Relaxed structures: R-3m SrCN2(01-12) on Pm-3m PbTiO3(110)

3 cells of SrCN2(01-12) on 3 of PbTiO3(110), with [20-2-1] along [1-11]; the film is strained by +0.4% and −0.6% in the plane and +0.6% along its normal. The learned potential PET-MAD placed the film on the substrate, for up to three pairs of terminations. DFT then relaxed up to 6 Å on each side of the interface, with the rest of the substrate held and the rest of the film rigid, and the same atoms of each slab alone.

The interface (18 C, 36 N, 63 O, 21 Pb, 18 Sr and 21 Ti atoms), relaxed in r2SCAN+rVV10:
177
Lattice="3.9296 5.5573 0 -7.8592 5.5573 0 0 0 50.4" pbc="T T F"
O -1.952 3.833 6.526
O 1.977 3.833 6.526
O -1.952 9.391 6.526
Pb -3.912 4.952 6.985
Pb 0.018 4.952 6.985
Pb -3.912 10.509 6.985
O -3.921 2.857 7.981
O 0.009 2.857 7.981
O -3.921 8.415 7.981
Ti -1.95 2.837 8.16
Ti 1.98 2.837 8.16
Ti -1.95 8.394 8.16
O -5.886 6.783 9.136
O -1.956 6.783 9.136
O 1.974 6.783 9.136
O -1.967 4.083 9.433
O 1.962 4.083 9.433
O -1.967 9.64 9.433
Ti -5.807 5.706 10.636
Ti -1.877 5.706 10.636
Ti 2.053 5.706 10.636
O -3.938 5.512 10.775
O -0.008 5.512 10.775
O -3.938 11.069 10.775
Pb -3.885 3.034 10.852
Pb 0.045 3.034 10.852
Pb -3.885 8.591 10.852
O -1.965 1.389 12.095
O -5.894 4.168 12.095
O -1.965 4.168 12.095
O 1.965 4.168 12.095
O -5.894 6.947 12.095
O -1.965 6.947 12.095
Pb 0 0 13.484
O -3.93 2.779 13.484
Ti -1.965 2.779 13.484
O 0 2.779 13.484
Ti 1.965 2.779 13.484
Pb -3.93 5.557 13.484
Pb 0 5.557 13.484
O -3.93 8.336 13.484
Ti -1.965 8.336 13.484
O -1.965 1.389 14.873
O -5.894 4.168 14.873
O -1.965 4.168 14.873
O 1.965 4.168 14.873
O -5.894 6.947 14.873
O -1.965 6.947 14.873
O 0 0 16.263
Pb -3.93 2.779 16.263
Pb 0 2.779 16.263
Ti -5.894 5.557 16.263
O -3.93 5.557 16.263
Ti -1.965 5.557 16.263
O 0 5.557 16.263
Ti 1.965 5.557 16.263
Pb -3.93 8.336 16.263
O -1.965 1.389 17.652
O -5.894 4.168 17.652
O -1.965 4.168 17.652
O 1.965 4.168 17.652
O -5.894 6.947 17.652
O -1.965 6.947 17.652
Pb 0 0 19.041
O -3.93 2.779 19.041
Ti -1.965 2.779 19.041
O 0 2.779 19.041
Ti 1.965 2.779 19.041
Pb -3.93 5.557 19.041
Pb 0 5.557 19.041
O -3.93 8.336 19.041
Ti -1.965 8.336 19.041
O 2.014 4.148 20.42
O -1.944 4.17 20.372
O -1.955 6.894 20.392
O -1.916 1.372 20.47
O -5.909 6.915 20.455
O -1.97 9.631 20.485
Ti -2.013 5.578 21.721
Pb -4.084 2.903 21.798
Pb 0.111 2.915 21.798
O -3.91 5.429 21.756
O 0.011 5.537 21.754
Pb -4.068 8.541 21.799
Ti -5.863 5.662 21.921
Ti 1.869 5.653 21.889
O -3.895 11.013 21.993
O -1.905 4.078 23.036
O 1.909 4.016 23.053
O -2.035 6.843 23.197
O -5.829 6.867 23.271
O -5.792 4.164 23.374
O 2.038 6.752 23.415
Pb 0.072 0.215 24.432
Ti -1.903 2.947 24.399
Ti -2.185 8.118 24.471
O 0.032 2.654 24.604
O -3.849 2.777 24.563
O -4.011 8.425 24.679
Ti 1.939 3.125 24.759
Pb -4.026 5.128 24.861
Pb -0.194 5.79 25.178
O 2.008 4.682 25.603
O -1.925 4.121 25.805
O -1.976 7.233 25.996
N -6.028 7.78 26.858
N -4.708 4.638 27.296
C 0.794 2.013 27.5
N 0.477 6.313 27.603
Sr -3.634 7.018 27.743
C -5.78 4.285 27.791
Sr -2.599 3.193 27.922
Sr 2.593 4.927 27.918
C -0.578 5.935 28.121
N -0.23 1.807 28.15
N -2.901 9.481 28.316
N -1.633 5.549 28.594
N -4.048 6.954 30.378
N -2.691 3.084 30.542
N 2.538 4.992 30.522
Sr -0.442 1.849 30.918
C -5.066 6.547 30.935
C -3.762 2.723 31.028
C 1.468 4.632 31.015
Sr -3.065 9.296 30.961
Sr -1.892 5.532 31.058
N 0.4 4.264 31.5
N -6.081 6.134 31.5
N -0.907 7.931 31.515
N -0.74 1.817 33.572
N -2.05 5.522 33.572
N -3.36 9.227 33.572
C -1.746 1.365 34.117
Sr 0.221 4.142 34.118
C -3.056 5.07 34.117
Sr -6.328 5.995 34.118
Sr -1.089 7.847 34.118
C -4.366 8.775 34.117
N -4.061 4.618 34.664
N 1.178 6.47 34.664
N -5.371 8.323 34.664
N -0.058 4.142 36.709
N -6.607 5.995 36.709
N -1.368 7.847 36.709
C -1.064 3.69 37.255
Sr -4.337 4.615 37.256
C -7.614 5.542 37.255
Sr 0.903 6.467 37.256
C -2.374 7.395 37.255
Sr -5.647 8.319 37.256
N -2.07 3.238 37.802
N 3.17 5.091 37.802
N -3.38 6.943 37.802
N -4.525 4.503 39.877
N 0.715 6.355 39.877
N -5.835 8.208 39.877
C 0.965 2.276 40.37
Sr -2.315 3.199 40.418
C -5.584 4.128 40.37
Sr 2.925 5.052 40.418
C -0.345 5.98 40.37
Sr -3.624 6.904 40.418
N -0.096 1.901 40.86
N -1.406 5.606 40.86
N -2.716 9.31 40.86
N -2.413 3.165 43.078
N 2.826 5.017 43.078
N -3.723 6.87 43.078
Sr -0.192 1.868 43.423
Sr -1.502 5.573 43.423
Sr -2.812 9.277 43.423
C -3.523 2.774 43.466
C 1.716 4.626 43.466
C -4.833 6.479 43.466
N 0.617 4.24 43.822
N -5.932 6.092 43.822
N -0.692 7.944 43.822

The strained slab of R-3m SrCN2(01-12) alone (18 C, 36 N and 18 Sr atoms), relaxed in r2SCAN+rVV10:
72
Lattice="3.9296 5.5573 0 -7.8592 5.5573 0 0 0 30.24" pbc="T T F"
N 1.851 2.686 7.024
N -4.698 4.539 7.024
N 0.542 6.391 7.024
C 0.75 2.297 7.378
Sr -2.582 3.203 7.404
C -5.8 4.149 7.378
Sr 2.658 5.056 7.404
C -0.56 6.002 7.378
Sr -3.891 6.908 7.404
N -0.366 1.903 7.748
N -1.675 5.608 7.748
N -2.985 9.313 7.748
N -2.648 3.181 9.964
N 2.592 5.033 9.964
N -3.958 6.886 9.964
Sr -0.429 1.88 10.399
Sr -1.739 5.584 10.399
Sr -3.048 9.289 10.399
C -3.711 2.803 10.453
C 1.528 4.656 10.453
C -5.021 6.508 10.453
N 0.464 4.277 10.938
N -6.085 6.13 10.938
N -0.846 7.982 10.938
N -0.695 1.836 13.004
N -2.005 5.541 13.004
N -3.315 9.246 13.004
C -1.701 1.384 13.55
C -3.011 5.089 13.55
C -4.321 8.794 13.55
Sr 0.266 4.161 13.551
Sr -6.283 6.014 13.551
Sr -1.044 7.866 13.551
N -4.016 4.637 14.097
N 1.223 6.49 14.097
N -5.326 8.342 14.097
N -0.013 4.161 16.142
N -6.562 6.014 16.142
N -1.323 7.866 16.142
C -1.019 3.709 16.688
Sr -4.292 4.634 16.689
C -7.569 5.561 16.688
Sr 0.948 6.486 16.689
C -2.329 7.414 16.688
Sr -5.602 8.339 16.689
N -2.025 3.257 17.234
N 3.215 5.11 17.234
N -3.335 6.962 17.234
N -4.48 4.522 19.31
N 0.76 6.374 19.31
N -5.79 8.227 19.31
C 1.01 2.295 19.803
C -5.539 4.147 19.803
C -0.3 6 19.803
Sr -2.269 3.218 19.851
Sr 2.97 5.071 19.851
Sr -3.579 6.923 19.851
N -0.051 1.92 20.292
N -1.361 5.625 20.292
N -2.671 9.33 20.292
N -2.368 3.184 22.511
N 2.871 5.036 22.511
N -3.678 6.889 22.511
Sr -0.147 1.887 22.856
C -3.478 2.793 22.899
C 1.761 4.645 22.899
Sr -1.457 5.592 22.856
C -4.788 6.498 22.899
Sr -2.767 9.297 22.856
N 0.662 4.259 23.254
N -5.887 6.111 23.254
N -0.647 7.964 23.254
